Relaxed structures from a DFT study of HCOOH adsorbed on bare α-Al2O3(0001)

They can include metastable forms and reference structures, such as a clean host or a free molecule. Learned potentials proposed many of the starting structures, and made any amorphous part.

A slab (Al56CH2O86), relaxed in r2SCAN+rVV10 with the first 35 atoms held:
145
Lattice="12.5758 0 0 -6.2879 10.891 0 0 0 24" pbc="T T F"
Al 0.001 0 5
Al 8.085 1.556 5
Al 3.594 3.112 5
Al -0.897 4.668 5
Al 7.187 6.224 5
Al 2.696 7.78 5
Al -1.796 9.335 5
O 11.002 0.59 5.137
O 1.299 1.069 5.137
O 3.871 1.453 5.137
O 6.511 2.146 5.137
O 9.383 2.625 5.137
O -0.621 3.009 5.137
O 2.019 3.702 5.137
O 4.892 4.181 5.137
O 7.464 4.565 5.137
O -2.472 5.258 5.137
O 0.401 5.737 5.137
O 2.972 6.121 5.137
O 5.612 6.814 5.137
O -4.091 7.293 5.137
O -1.519 7.677 5.137
O 1.121 8.369 5.137
O 3.994 8.848 5.137
O 6.565 9.233 5.137
O -3.37 9.925 5.137
O -0.498 10.404 5.137
O 2.074 10.789 5.137
Al 5.391 1.038 6.002
Al 0.899 2.594 6.002
Al 8.984 4.149 6.002
Al 4.492 5.705 6.002
Al 0.001 7.261 6.002
Al -4.49 8.817 6.002
Al 3.594 10.373 6.002
Al 2.694 0.518 6.284
Al 10.78 2.073 6.284
Al 6.289 3.631 6.284
Al 1.798 5.186 6.284
Al -2.695 6.744 6.284
Al 5.393 8.299 6.284
Al 0.899 9.855 6.283
O 4.281 0.067 7.276
O 6.793 0.561 7.28
O 9.591 0.936 7.283
O -0.215 1.619 7.284
O 2.301 2.119 7.283
O 5.103 2.492 7.283
O 7.87 3.172 7.284
O 10.386 3.672 7.285
O 0.612 4.048 7.285
O 3.38 4.729 7.282
O 5.898 5.227 7.284
O 8.697 5.595 7.278
O -1.112 6.282 7.285
O 1.402 6.784 7.285
O 4.204 7.156 7.281
O 6.97 7.842 7.277
O -3.086 8.338 7.278
O -0.288 8.713 7.281
O 2.477 9.396 7.284
O 4.989 9.899 7.277
O -4.778 10.271 7.278
Al 8.082 1.554 8.179
Al 3.595 3.112 8.179
Al -0.897 4.664 8.182
Al 7.192 6.23 8.174
Al 2.699 7.779 8.179
Al -1.801 9.342 8.171
Al 6.288 10.886 8.177
Al 5.388 1.038 8.581
Al 0.9 2.589 8.584
Al 8.982 4.148 8.572
Al 4.497 5.706 8.58
Al 0 7.263 8.57
Al -4.492 8.82 8.608
Al 3.595 10.374 8.582
O 8.3 7.178 9.45
O 8.373 0.105 9.48
O 11.17 0.478 9.481
O 1.115 0.976 9.483
O 3.884 1.659 9.485
O 6.681 2.03 9.479
O 9.198 2.54 9.488
O -0.606 3.22 9.481
O 2.191 3.588 9.482
O 4.709 4.09 9.482
O 7.49 4.764 9.497
O -2.311 5.141 9.494
O 0.21 5.656 9.495
O 2.988 6.326 9.479
O 5.786 6.698 9.476
O -1.5 7.878 9.477
O 1.285 8.251 9.487
O 3.808 8.757 9.48
O 6.561 9.451 9.456
O -3.181 9.823 9.453
O -0.681 10.316 9.479
Al 2.686 0.497 10.485
Al 10.787 2.067 10.48
Al 6.287 3.633 10.481
Al 1.803 5.184 10.48
Al -2.712 6.764 10.461
Al 5.413 8.305 10.477
Al 0.892 9.856 10.478
Al -1.819 9.337 10.749
Al 8.082 1.552 10.762
Al 3.591 3.104 10.76
Al -0.901 4.67 10.77
Al 7.19 6.251 10.758
Al 2.707 7.782 10.76
Al -6.272 10.873 10.762
O 6.963 0.446 11.626
O 9.603 1.14 11.624
O -0.397 1.515 11.623
O 2.473 1.997 11.627
O 5.112 2.698 11.626
O 7.677 3.075 11.623
O -2.017 3.557 11.623
Al 8.977 4.149 11.641
O 0.622 4.251 11.626
O 3.197 4.632 11.623
O 6.075 5.125 11.623
O 8.705 5.822 11.648
O -1.311 6.201 11.638
O 1.585 6.669 11.619
Al 0.006 7.263 11.649
O 4.225 7.367 11.623
O 6.806 7.775 11.593
O -2.951 8.236 11.576
O -0.291 8.924 11.617
O 2.292 9.304 11.622
O 5.17 9.782 11.629
O -4.762 10.447 11.62
O -2.2 10.855 11.633
Al 5.386 1.036 11.731
Al 0.898 2.589 11.742
Al 4.495 5.706 11.731
Al 3.594 10.372 11.738
Al -4.496 8.819 12.067
H -2.912 7.035 13.543
O -4.311 8.48 13.932
C -3.538 7.578 14.259
O -3.417 7.202 15.504
H -4.02 7.733 16.05

A slab (Al56CH2O86), relaxed in r2SCAN+rVV10 with the first 35 atoms held:
145
Lattice="12.5758 0 0 -6.2879 10.891 0 0 0 24" pbc="T T F"
Al 0.001 0 5
Al 8.085 1.556 5
Al 3.594 3.112 5
Al -0.897 4.668 5
Al 7.187 6.224 5
Al 2.696 7.78 5
Al -1.796 9.335 5
O 11.002 0.59 5.137
O 1.299 1.069 5.137
O 3.871 1.453 5.137
O 6.511 2.146 5.137
O 9.383 2.625 5.137
O -0.621 3.009 5.137
O 2.019 3.702 5.137
O 4.892 4.181 5.137
O 7.464 4.565 5.137
O -2.472 5.258 5.137
O 0.401 5.737 5.137
O 2.972 6.121 5.137
O 5.612 6.814 5.137
O -4.091 7.293 5.137
O -1.519 7.677 5.137
O 1.121 8.369 5.137
O 3.994 8.848 5.137
O 6.565 9.233 5.137
O -3.37 9.925 5.137
O -0.498 10.404 5.137
O 2.074 10.789 5.137
Al 5.391 1.038 6.002
Al 0.899 2.594 6.002
Al 8.984 4.149 6.002
Al 4.492 5.705 6.002
Al 0.001 7.261 6.002
Al -4.49 8.817 6.002
Al 3.594 10.373 6.002
Al 2.696 0.519 6.28
Al 10.781 2.075 6.288
Al 6.291 3.63 6.281
Al 1.795 5.187 6.283
Al -2.693 6.74 6.282
Al 5.389 8.3 6.283
Al 0.899 9.856 6.286
O 4.277 0.06 7.279
O 6.795 0.561 7.282
O 9.592 0.935 7.293
O -0.215 1.618 7.285
O 2.297 2.118 7.274
O 5.104 2.49 7.276
O 7.873 3.179 7.279
O 10.384 3.675 7.277
O 0.617 4.046 7.288
O 3.373 4.733 7.277
O 5.891 5.232 7.276
O 8.696 5.604 7.281
O -1.109 6.282 7.282
O 1.407 6.785 7.288
O 4.2 7.16 7.285
O 6.97 7.838 7.28
O -3.088 8.334 7.274
O -0.281 8.706 7.275
O 2.479 9.403 7.288
O 4.994 9.898 7.285
O -4.78 10.265 7.276
Al 3.59 3.11 8.142
Al 0.002 -0.001 8.176
Al 8.082 1.567 8.188
Al -0.897 4.664 8.177
Al 7.186 6.219 8.174
Al 2.694 7.789 8.184
Al -1.785 9.326 8.162
Al 5.4 1.032 8.602
Al 0.89 2.598 8.614
Al 8.99 4.148 8.583
Al 4.487 5.715 8.572
Al 0.01 7.255 8.588
Al -4.498 8.805 8.563
Al 3.588 10.387 8.594
O 3.853 1.666 9.45
O 4.708 4.096 9.447
O -3.194 9.789 9.443
O 8.364 0.112 9.508
O 11.183 0.49 9.491
O 1.132 0.968 9.466
O 6.7 2.043 9.455
O 9.201 2.542 9.494
O -0.627 3.23 9.463
O 2.203 3.567 9.505
O 7.476 4.778 9.47
O -2.3 5.147 9.482
O 0.226 5.639 9.486
O 2.992 6.318 9.501
O 5.778 6.704 9.478
O 8.298 7.206 9.482
O -1.5 7.876 9.475
O 1.295 8.257 9.492
O 3.805 8.767 9.484
O 6.582 9.441 9.477
O -0.678 10.29 9.457
Al 2.712 0.468 10.363
Al 6.3 3.628 10.446
Al 10.795 2.09 10.493
Al 1.79 5.167 10.502
Al -2.684 6.738 10.473
Al 5.388 8.318 10.476
Al 0.877 9.882 10.506
Al 3.621 3.128 10.686
Al -1.774 9.335 10.741
Al 0.012 0.049 10.767
Al 8.054 1.558 10.787
Al -0.88 4.655 10.757
Al 7.182 6.223 10.756
Al 2.682 7.796 10.766
O 5.128 2.701 11.528
O -2.192 10.873 11.545
O 9.599 1.153 11.637
O -0.348 1.576 11.627
O 7.681 3.097 11.63
O -2.007 3.567 11.643
O 0.628 4.237 11.629
O 3.209 4.603 11.637
O 6.055 5.115 11.606
O 8.705 5.814 11.618
O -1.291 6.186 11.621
O 1.583 6.668 11.637
O 4.208 7.386 11.625
O 6.775 7.746 11.619
O -2.905 8.234 11.607
O -0.277 8.918 11.636
O 2.287 9.327 11.635
O 5.181 9.811 11.623
O -4.743 10.47 11.578
O 6.881 0.49 11.662
O 2.5 1.959 11.708
Al 8.99 4.155 11.747
Al 4.482 5.723 11.69
Al -4.491 8.801 11.681
Al 0.004 7.256 11.764
Al 3.599 10.385 11.765
Al 5.307 1.082 12.039
Al 0.838 2.661 12.236
H 2.517 0.502 13.212
C 2.657 1.575 13.165
O 4.021 1.772 13.59
H 4.178 2.731 13.615
O 1.745 2.333 13.767

A slab (Al56CH2O86), relaxed in r2SCAN+rVV10 with the first 35 atoms held:
145
Lattice="12.5758 0 0 -6.2879 10.891 0 0 0 24" pbc="T T F"
Al 0.001 0 5
Al 8.085 1.556 5
Al 3.594 3.112 5
Al -0.897 4.668 5
Al 7.187 6.224 5
Al 2.696 7.78 5
Al -1.796 9.335 5
O 11.002 0.59 5.137
O 1.299 1.069 5.137
O 3.871 1.453 5.137
O 6.511 2.146 5.137
O 9.383 2.625 5.137
O -0.621 3.009 5.137
O 2.019 3.702 5.137
O 4.892 4.181 5.137
O 7.464 4.565 5.137
O -2.472 5.258 5.137
O 0.401 5.737 5.137
O 2.972 6.121 5.137
O 5.612 6.814 5.137
O -4.091 7.293 5.137
O -1.519 7.677 5.137
O 1.121 8.369 5.137
O 3.994 8.848 5.137
O 6.565 9.233 5.137
O -3.37 9.925 5.137
O -0.498 10.404 5.137
O 2.074 10.789 5.137
Al 5.391 1.038 6.002
Al 0.899 2.594 6.002
Al 8.984 4.149 6.002
Al 4.492 5.705 6.002
Al 0.001 7.261 6.002
Al -4.49 8.817 6.002
Al 3.594 10.373 6.002
Al 2.693 0.52 6.284
Al 10.781 2.071 6.281
Al 6.287 3.633 6.283
Al 1.798 5.189 6.286
Al -2.694 6.743 6.279
Al 5.391 8.299 6.289
Al 0.901 9.853 6.282
O 4.275 0.069 7.275
O 6.791 0.566 7.278
O 9.594 0.935 7.281
O -0.211 1.613 7.284
O 2.304 2.118 7.286
O 5.101 2.495 7.283
O 7.868 3.172 7.284
O 10.386 3.666 7.27
O 0.616 4.037 7.272
O 3.378 4.735 7.288
O 5.895 5.23 7.287
O 8.693 5.6 7.279
O -1.114 6.285 7.278
O 1.405 6.786 7.282
O 4.202 7.158 7.293
O 6.974 7.842 7.288
O -3.093 8.341 7.273
O -0.287 8.712 7.276
O 2.481 9.402 7.28
O 4.992 9.897 7.278
O -4.775 10.271 7.287
Al -1.8 9.337 8.136
Al 8.085 1.548 8.177
Al 3.593 3.12 8.184
Al -0.887 4.659 8.152
Al 7.187 6.227 8.178
Al 2.691 7.79 8.191
Al 6.285 10.886 8.182
Al 5.387 1.051 8.577
Al 0.909 2.584 8.588
Al 8.977 4.133 8.561
Al 4.486 5.72 8.593
Al 0.01 7.256 8.603
Al -4.496 8.83 8.616
Al 3.598 10.371 8.586
O -2.303 5.118 9.435
O 0.22 5.616 9.444
O -0.667 10.318 9.447
O 8.374 0.109 9.476
O 11.174 0.475 9.484
O 1.123 0.969 9.492
O 3.886 1.666 9.488
O 6.677 2.04 9.484
O 9.198 2.533 9.478
O -0.605 3.202 9.471
O 2.19 3.591 9.491
O 4.707 4.105 9.486
O 7.497 4.782 9.494
O 2.97 6.335 9.505
O 5.798 6.711 9.485
O 8.329 7.207 9.486
O -1.537 7.897 9.454
O 1.304 8.265 9.465
O 3.807 8.763 9.492
O 6.559 9.45 9.464
O -3.178 9.809 9.483
Al -2.665 6.693 10.357
Al 2.687 0.5 10.501
Al 10.789 2.062 10.476
Al 6.288 3.655 10.478
Al 1.772 5.211 10.502
Al 5.395 8.309 10.485
Al 0.91 9.848 10.469
Al -0.876 4.65 10.718
Al -1.757 9.387 10.669
Al 8.088 1.562 10.758
Al 3.58 3.126 10.764
Al 7.207 6.273 10.774
Al 2.655 7.774 10.79
Al -6.263 10.867 10.768
O -1.296 6.191 11.499
O 6.965 0.454 11.616
O 9.607 1.144 11.621
O -0.393 1.512 11.624
O 2.477 2 11.637
O 5.109 2.735 11.63
O 7.685 3.093 11.616
O -2.016 3.569 11.601
O 0.614 4.247 11.633
O 3.183 4.658 11.633
O 6.085 5.145 11.625
O 8.753 5.852 11.618
O 4.201 7.368 11.633
O 6.807 7.784 11.623
O -0.281 8.921 11.572
O 2.29 9.315 11.635
O 5.175 9.784 11.643
O -4.755 10.427 11.636
O -2.167 10.88 11.598
Al 5.403 1.079 11.72
Al 8.983 4.168 11.676
O 1.477 6.707 11.66
Al 0.899 2.587 11.767
Al 4.499 5.712 11.765
O -2.843 8.341 11.756
Al 3.598 10.375 11.752
Al -0.1 7.29 12.04
Al -4.578 8.831 12.252
C -2.51 8.5 13.209
H -1.951 9.427 13.315
H -2.027 6.635 13.48
O -1.569 7.485 13.608
O -3.707 8.466 13.795

A slab (Al56CH2O86), relaxed in r2SCAN+rVV10 with the first 35 atoms held:
145
Lattice="12.5758 0 0 -6.2879 10.891 0 0 0 24" pbc="T T F"
Al 0.001 0 5
Al 8.085 1.556 5
Al 3.594 3.112 5
Al -0.897 4.668 5
Al 7.187 6.224 5
Al 2.696 7.78 5
Al -1.796 9.335 5
O 11.002 0.59 5.137
O 1.299 1.069 5.137
O 3.871 1.453 5.137
O 6.511 2.146 5.137
O 9.383 2.625 5.137
O -0.621 3.009 5.137
O 2.019 3.702 5.137
O 4.892 4.181 5.137
O 7.464 4.565 5.137
O -2.472 5.258 5.137
O 0.401 5.737 5.137
O 2.972 6.121 5.137
O 5.612 6.814 5.137
O -4.091 7.293 5.137
O -1.519 7.677 5.137
O 1.121 8.369 5.137
O 3.994 8.848 5.137
O 6.565 9.233 5.137
O -3.37 9.925 5.137
O -0.498 10.404 5.137
O 2.074 10.789 5.137
Al 5.391 1.038 6.002
Al 0.899 2.594 6.002
Al 8.984 4.149 6.002
Al 4.492 5.705 6.002
Al 0.001 7.261 6.002
Al -4.49 8.817 6.002
Al 3.594 10.373 6.002
Al 2.697 0.521 6.284
Al 10.781 2.076 6.281
Al 6.288 3.632 6.283
Al 1.797 5.185 6.285
Al -2.693 6.742 6.283
Al 5.391 8.297 6.284
Al 0.898 9.853 6.284
O 4.278 0.06 7.283
O 6.791 0.559 7.281
O 9.594 0.933 7.284
O -0.215 1.618 7.277
O 2.3 2.112 7.282
O 5.103 2.489 7.281
O 7.867 3.175 7.279
O 10.381 3.674 7.277
O 0.611 4.045 7.28
O 3.384 4.733 7.275
O 5.896 5.231 7.281
O 8.694 5.603 7.281
O -1.114 6.285 7.281
O 1.403 6.784 7.282
O 4.206 7.16 7.283
O 6.973 7.843 7.282
O -3.088 8.34 7.284
O -0.286 8.712 7.283
O 2.482 9.397 7.283
O 4.996 9.898 7.283
O -4.775 10.268 7.28
Al 0.008 0.006 8.156
Al 8.078 1.556 8.17
Al 3.593 3.116 8.174
Al -0.898 4.665 8.173
Al 7.185 6.226 8.178
Al 2.696 7.777 8.177
Al -1.794 9.334 8.179
Al 5.385 1.037 8.586
Al 0.91 2.598 8.612
Al 8.978 4.159 8.576
Al 4.493 5.703 8.585
Al 0.001 7.255 8.585
Al -4.485 8.815 8.585
Al 3.594 10.371 8.584
O 2.217 3.6 9.45
O 8.375 0.103 9.48
O 11.188 0.491 9.477
O 1.098 0.967 9.484
O 3.881 1.657 9.478
O 6.686 2.028 9.478
O 9.19 2.533 9.461
O -0.623 3.207 9.459
O 4.715 4.089 9.478
O 7.475 4.772 9.479
O -2.301 5.135 9.482
O 0.216 5.634 9.474
O 2.987 6.327 9.481
O 5.787 6.702 9.48
O 8.303 7.197 9.481
O -1.507 7.879 9.48
O 1.296 8.253 9.479
O 3.812 8.76 9.484
O 6.575 9.436 9.473
O -3.201 9.813 9.488
O -0.682 10.309 9.482
Al 10.758 2.097 10.389
Al 2.688 0.541 10.494
Al 6.287 3.629 10.476
Al 1.795 5.161 10.475
Al -2.686 6.732 10.477
Al 5.39 8.297 10.477
Al 0.897 9.847 10.476
Al -6.263 10.875 10.714
Al 8.088 1.548 10.756
Al 3.581 3.107 10.752
Al -0.87 4.641 10.761
Al 7.191 6.223 10.76
Al 2.693 7.768 10.758
Al -1.799 9.336 10.761
O 6.971 0.445 11.627
O 9.643 1.134 11.592
O 2.453 2.016 11.603
O 5.113 2.694 11.617
O 7.698 3.075 11.617
O -2.008 3.531 11.612
O 0.642 4.211 11.593
O 3.198 4.631 11.629
O 6.071 5.116 11.625
O 8.711 5.802 11.626
O -1.291 6.17 11.623
O 1.574 6.659 11.621
O 4.219 7.367 11.626
O 6.79 7.753 11.622
O -2.912 8.22 11.628
O -0.277 8.91 11.622
O 2.292 9.294 11.628
O 5.177 9.813 11.618
O -4.774 10.477 11.632
O -2.196 10.86 11.63
O -0.356 1.551 11.669
Al 5.393 1.037 11.765
Al 8.997 4.144 11.757
Al 4.494 5.704 11.76
Al 0 7.25 11.764
Al -4.484 8.817 11.767
Al 3.586 10.359 11.781
Al 0.997 2.661 12.226
H 11.763 1.354 12.558
O 0.782 2.517 14.001
O 11.538 1.202 14.105
C -0.133 1.856 14.625
H -0.06 1.913 15.721
